Relaxed surfaces of Y2Cu2O5 (Pna21)

Miller indices refer to the conventional cell with roughly a = 10.8 Å, b = 3.5 Å, c = 12.5 Å. A slab's termination, or an adsorbate's site, needn't be the most stable one. Unless it was free, the lattice is the bulk crystal's, which may come from another functional.

A (110) slab with OH added as an adsorbate (24 Cu, 1 H, 61 O and 24 Y atoms, net moment 1 μB), relaxed in r2SCAN with the first 54 atoms held:
110
Lattice="11.3599 0 0 0 12.4519 0 0 0 25.9762" pbc="T T F"
O 3.243 1.982 6.576
Y 4.552 0.312 7.036
Cu 4.688 3.347 6.955
O 4.515 5.215 6.986
O 5.912 1.944 7.155
O 5.22 10.546 7.329
Y 6.077 8.453 7.549
O 0.132 0.344 7.556
Y 1.431 2.048 7.691
Cu 6.19 5.015 7.778
O 7.154 6.714 7.896
Cu 0.892 11.088 7.925
Cu 3.453 9.926 8.036
O 2.764 11.792 8.063
O 1.685 9.355 8.201
O 1.975 4.21 8.316
Y 3.038 6.194 8.264
O 10.435 10.348 8.378
O 4.23 8.096 8.539
O 8.575 1.822 8.688
Y 9.697 12.403 8.691
O 10.968 2.978 8.908
Cu 9.189 3.525 8.869
O 7.426 4.187 9.033
Cu 0.312 4.834 8.976
O 9.858 5.22 9.124
Cu 6.181 11.081 9.056
O 5.22 0.27 9.171
Y 11.301 8.556 9.239
Y 6.5 2.13 9.276
O 1.077 6.605 9.382
O 6.713 9.231 9.428
O 2.14 1.851 9.782
Cu 3.109 3.567 9.769
Y 8.09 6.268 9.848
O 7.817 11.613 9.915
O 3.616 5.477 10.225
Y 3.275 12.434 10.217
O 9.313 8.072 10.346
Cu 8.386 9.789 10.299
O 4.7 3.014 10.664
O 10.382 0.288 10.765
Y 4.982 8.355 10.785
O 4.037 10.404 10.848
Y 0.237 2.128 10.98
Cu 5.232 4.85 11.105
O 6.199 6.555 11.141
O 0.471 9.156 11.304
Cu 2.302 9.758 11.443
Cu 11.158 11.047 11.365
O 7.176 1.812 11.546
Y 1.844 6.281 11.535
O 1.61 11.606 11.469
O 0.896 4.196 11.615
Y 8.421 0.029 11.945
O 3.102 8.045 11.925
O 9.391 10.41 11.865
Cu 7.964 3.526 12.05
O 8.673 5.357 12.003
Cu 10.497 4.825 12.133
O 9.806 2.914 12.156
O 4.051 0.312 12.322
Cu 5.024 11.075 12.368
Y 10.118 8.328 12.541
Y 5.342 2.025 12.747
O 6.183 4.197 12.694
O 11.309 6.461 12.795
O 5.571 9.255 12.807
Cu 1.95 3.577 13.088
O 0.972 1.876 13.155
Y 7.052 6.26 13.215
O 6.61 11.764 13.252
O 2.525 5.419 13.481
Y 2.19 0.032 13.653
O 8.15 8.116 13.656
Cu 7.147 9.823 13.707
O 3.664 3.093 13.783
Cu 4.331 4.875 13.819
O 9.114 0.415 14.139
Y 10.326 2.26 14.184
O 5.103 6.532 14.227
Y 3.725 8.373 14.191
O 0.381 11.501 14.395
O 2.832 10.439 14.521
Cu 9.919 11.091 14.541
O 10.605 9.248 14.606
Cu 1.044 9.765 14.648
O 1.644 8.02 14.781
Y 0.833 5.999 14.933
O 5.987 1.935 14.987
O 8.555 3.288 15.03
Y 7.107 0.008 15.246
O 10.942 4.127 15.167
O 8.244 10.455 15.166
Cu 9.32 4.917 15.391
O 7.598 5.638 15.399
O 3.254 0.618 15.504
Cu 6.789 3.678 15.477
O 10.146 6.512 15.747
Cu 4.077 11.316 15.722
Y 8.808 8.271 15.752
Y 3.839 2.661 15.887
O 2.124 4.174 16.167
O 4.306 8.119 16.297
H 1.261 3.8 16.389
O 5.242 4.286 16.371
Y 5.675 6.487 16.395
Cu 5.509 9.527 16.511
O 5.742 11.36 16.53
O 6.972 8.206 16.839

A (110) slab (24 Cu, 60 O and 24 Y atoms), relaxed in r2SCAN with the first 54 atoms held:
108
Lattice="11.3599 0 0 0 12.4519 0 0 0 25.9762" pbc="T T F"
O 3.243 1.982 6.576
Y 4.552 0.312 7.036
Cu 4.688 3.347 6.955
O 4.515 5.215 6.986
O 5.912 1.944 7.155
O 5.22 10.546 7.329
Y 6.077 8.453 7.549
O 0.132 0.344 7.556
Y 1.431 2.048 7.691
Cu 6.19 5.015 7.778
O 7.154 6.714 7.896
Cu 0.892 11.088 7.925
Cu 3.453 9.926 8.036
O 2.764 11.792 8.063
O 1.685 9.355 8.201
O 1.975 4.21 8.316
Y 3.038 6.194 8.264
O 10.435 10.348 8.378
O 4.23 8.096 8.539
O 8.575 1.822 8.688
Y 9.697 12.403 8.691
O 10.968 2.978 8.908
Cu 9.189 3.525 8.869
O 7.426 4.187 9.033
Cu 0.312 4.834 8.976
O 9.858 5.22 9.124
Cu 6.181 11.081 9.056
O 5.22 0.27 9.171
Y 11.301 8.556 9.239
Y 6.5 2.13 9.276
O 1.077 6.605 9.382
O 6.713 9.231 9.428
O 2.14 1.851 9.782
Cu 3.109 3.567 9.769
Y 8.09 6.268 9.848
O 7.817 11.613 9.915
O 3.616 5.477 10.225
Y 3.275 12.434 10.217
O 9.313 8.072 10.346
Cu 8.386 9.789 10.299
O 4.7 3.014 10.664
O 10.382 0.288 10.765
Y 4.982 8.355 10.785
O 4.037 10.404 10.848
Y 0.237 2.128 10.98
Cu 5.232 4.85 11.105
O 6.199 6.555 11.141
O 0.471 9.156 11.304
Cu 2.302 9.758 11.443
Cu 11.158 11.047 11.365
O 7.176 1.812 11.546
Y 1.844 6.281 11.535
O 1.61 11.606 11.469
O 0.896 4.196 11.615
Y 8.436 0.055 11.936
O 3.104 8.038 11.925
O 9.385 10.423 11.855
Cu 7.978 3.533 12.028
O 8.672 5.38 12.002
Cu 10.483 4.822 12.107
O 9.81 2.931 12.167
O 4.083 0.328 12.329
Cu 5.05 11.076 12.365
Y 10.044 8.355 12.49
O 6.243 4.178 12.623
Y 5.298 2.129 12.685
O 11.258 6.515 12.705
O 5.581 9.24 12.806
O 0.969 1.845 13.124
Cu 1.897 3.562 13.17
O 6.664 11.704 13.245
Y 7.006 6.208 13.254
Y 2.192 0.042 13.623
O 2.465 5.387 13.555
O 8.142 8.078 13.687
Cu 7.171 9.793 13.702
O 3.569 3.005 14.042
O 9.205 0.379 14.088
Y 10.342 2.329 14.231
Y 3.781 8.355 14.193
O 5.061 6.496 14.298
Cu 4.1 4.855 14.417
O 2.856 10.413 14.439
O 0.425 11.447 14.351
Cu 9.97 11.06 14.493
O 10.674 9.205 14.562
Cu 1.092 9.751 14.603
Y 0.585 6.177 14.778
O 1.706 8.048 14.783
O 6.054 1.87 14.931
O 11.209 4.122 15.09
O 8.307 10.435 15.152
Y 7.243 12.42 15.206
O 8.6 3.132 15.269
Cu 6.83 3.702 15.432
O 7.517 5.568 15.408
Cu 9.392 4.862 15.546
O 3.128 0.488 15.576
Cu 4.091 11.241 15.693
Y 8.851 8.272 15.778
Y 4.207 2.228 15.921
O 10.151 6.569 15.917
O 5.061 4.323 16.141
O 4.371 8.173 16.313
Y 5.731 6.539 16.433
Cu 5.594 9.574 16.515
O 5.767 11.443 16.485
O 7.039 8.211 16.894

A (110) slab (24 Cu, 60 O and 24 Y atoms), relaxed in HSE06+D4 with the first 54 atoms held:
108
Lattice="11.3599 0 0 0 12.4519 0 0 0 25.9762" pbc="T T F"
O 3.243 1.982 6.576
Y 4.552 0.312 7.036
Cu 4.688 3.347 6.955
O 4.515 5.215 6.986
O 5.912 1.944 7.155
O 5.22 10.546 7.329
Y 6.077 8.453 7.549
O 0.132 0.344 7.556
Y 1.431 2.048 7.691
Cu 6.19 5.015 7.778
O 7.154 6.714 7.896
Cu 0.892 11.088 7.925
Cu 3.453 9.926 8.036
O 2.764 11.792 8.063
O 1.685 9.355 8.201
O 1.975 4.21 8.316
Y 3.038 6.194 8.264
O 10.435 10.348 8.378
O 4.23 8.096 8.539
O 8.575 1.822 8.688
Y 9.697 12.403 8.691
O 10.968 2.978 8.908
Cu 9.189 3.525 8.869
O 7.426 4.187 9.033
Cu 0.312 4.834 8.976
O 9.858 5.22 9.124
Cu 6.181 11.081 9.056
O 5.22 0.27 9.171
Y 11.301 8.556 9.239
Y 6.5 2.13 9.276
O 1.077 6.605 9.382
O 6.713 9.231 9.428
O 2.14 1.851 9.782
Cu 3.109 3.567 9.769
Y 8.09 6.268 9.848
O 7.817 11.613 9.915
O 3.616 5.477 10.225
Y 3.275 12.434 10.217
O 9.313 8.072 10.346
Cu 8.386 9.789 10.299
O 4.7 3.014 10.664
O 10.382 0.288 10.765
Y 4.982 8.355 10.785
O 4.037 10.404 10.848
Y 0.237 2.128 10.98
Cu 5.232 4.85 11.105
O 6.199 6.555 11.141
O 0.471 9.156 11.304
Cu 2.302 9.758 11.443
Cu 11.158 11.047 11.365
O 7.176 1.812 11.546
Y 1.844 6.281 11.535
O 1.61 11.606 11.469
O 0.896 4.196 11.615
Y 8.436 0.058 11.904
O 3.103 8.033 11.895
O 9.381 10.421 11.863
Cu 7.977 3.528 12.025
O 8.665 5.37 11.972
O 9.811 2.93 12.139
Cu 10.479 4.82 12.091
O 4.087 0.326 12.312
Cu 5.055 11.073 12.348
Y 10.054 8.348 12.457
Y 5.296 2.126 12.644
O 6.242 4.175 12.631
O 11.256 6.518 12.673
O 5.578 9.232 12.788
O 0.967 1.844 13.102
Cu 1.886 3.568 13.168
Y 7.019 6.215 13.21
O 6.687 11.68 13.191
O 2.453 5.4 13.547
Y 2.192 0.054 13.587
O 8.157 8.075 13.64
Cu 7.201 9.785 13.627
O 9.207 0.374 14.043
O 3.581 3.008 13.981
Y 3.785 8.333 14.143
Y 10.333 2.318 14.187
O 5.072 6.494 14.232
Cu 4.117 4.853 14.339
O 2.835 10.386 14.315
O 0.446 11.431 14.301
Cu 9.981 11.058 14.443
O 10.703 9.207 14.511
Cu 1.092 9.754 14.527
Y 0.58 6.199 14.731
O 1.7 8.071 14.709
O 6.058 1.851 14.873
O 11.195 4.151 14.954
O 8.315 10.432 15.106
Y 7.241 12.398 15.141
O 8.612 3.128 15.201
Cu 6.837 3.684 15.347
O 7.51 5.546 15.332
O 3.114 0.503 15.52
Cu 9.383 4.87 15.462
Cu 4.072 11.224 15.621
Y 8.854 8.286 15.72
Y 4.216 2.217 15.845
O 10.141 6.58 15.842
O 5.064 4.306 16.073
O 4.375 8.143 16.242
Y 5.743 6.523 16.348
O 5.762 11.428 16.39
Cu 5.585 9.556 16.465
O 7.051 8.179 16.812

A (110) slab with OH added as an adsorbate (24 Cu, 1 H, 61 O and 24 Y atoms, net moment 1 μB), relaxed in HSE06+D4 with the first 54 atoms held:
110
Lattice="11.3599 0 0 0 12.4519 0 0 0 25.9762" pbc="T T F"
O 3.243 1.982 6.576
Y 4.552 0.312 7.036
Cu 4.688 3.347 6.955
O 4.515 5.215 6.986
O 5.912 1.944 7.155
O 5.22 10.546 7.329
Y 6.077 8.453 7.549
O 0.132 0.344 7.556
Y 1.431 2.048 7.691
Cu 6.19 5.015 7.778
O 7.154 6.714 7.896
Cu 0.892 11.088 7.925
Cu 3.453 9.926 8.036
O 2.764 11.792 8.063
O 1.685 9.355 8.201
O 1.975 4.21 8.316
Y 3.038 6.194 8.264
O 10.435 10.348 8.378
O 4.23 8.096 8.539
O 8.575 1.822 8.688
Y 9.697 12.403 8.691
O 10.968 2.978 8.908
Cu 9.189 3.525 8.869
O 7.426 4.187 9.033
Cu 0.312 4.834 8.976
O 9.858 5.22 9.124
Cu 6.181 11.081 9.056
O 5.22 0.27 9.171
Y 11.301 8.556 9.239
Y 6.5 2.13 9.276
O 1.077 6.605 9.382
O 6.713 9.231 9.428
O 2.14 1.851 9.782
Cu 3.109 3.567 9.769
Y 8.09 6.268 9.848
O 7.817 11.613 9.915
O 3.616 5.477 10.225
Y 3.275 12.434 10.217
O 9.313 8.072 10.346
Cu 8.386 9.789 10.299
O 4.7 3.014 10.664
O 10.382 0.288 10.765
Y 4.982 8.355 10.785
O 4.037 10.404 10.848
Y 0.237 2.128 10.98
Cu 5.232 4.85 11.105
O 6.199 6.555 11.141
O 0.471 9.156 11.304
Cu 2.302 9.758 11.443
Cu 11.158 11.047 11.365
O 7.176 1.812 11.546
Y 1.844 6.281 11.535
O 1.61 11.606 11.469
O 0.896 4.196 11.615
Y 8.414 0.04 11.908
O 3.101 8.042 11.903
O 9.387 10.41 11.873
Cu 7.983 3.528 12.024
O 8.686 5.381 11.978
O 9.822 2.926 12.139
Cu 10.496 4.834 12.109
O 4.074 0.322 12.309
Cu 5.039 11.076 12.348
Y 10.098 8.311 12.484
O 6.259 4.185 12.626
Y 5.315 2.098 12.699
O 11.308 6.477 12.762
O 5.562 9.242 12.794
O 0.971 1.868 13.125
Cu 1.969 3.576 13.065
Y 7.03 6.238 13.18
O 6.654 11.704 13.193
O 2.512 5.435 13.465
Y 2.197 0.045 13.594
O 8.161 8.093 13.623
Cu 7.182 9.803 13.632
O 3.635 3.075 13.817
O 9.143 0.408 14.083
Y 10.332 2.254 14.144
Y 3.749 8.346 14.149
Cu 4.18 4.905 14.245
O 5.118 6.558 14.22
O 0.418 11.45 14.328
O 2.799 10.388 14.359
O 10.664 9.239 14.544
Cu 9.94 11.084 14.472
Cu 1.054 9.758 14.561
O 1.644 8.051 14.733
Y 0.789 6.05 14.845
O 5.985 1.902 14.935
O 8.602 3.251 15.051
O 10.962 4.154 15.058
O 8.272 10.448 15.115
Y 7.115 12.432 15.167
Cu 6.789 3.668 15.308
Cu 9.327 4.896 15.338
O 7.6 5.562 15.338
O 3.156 0.571 15.476
O 10.12 6.501 15.67
Y 8.838 8.299 15.692
Cu 4.035 11.271 15.659
Y 3.828 2.525 15.862
O 5.133 4.368 15.964
O 2.165 4.038 16.194
H 1.258 3.728 16.271
Y 5.722 6.548 16.347
O 4.324 8.115 16.256
O 5.731 11.383 16.422
Cu 5.523 9.541 16.476
O 7.046 8.18 16.788
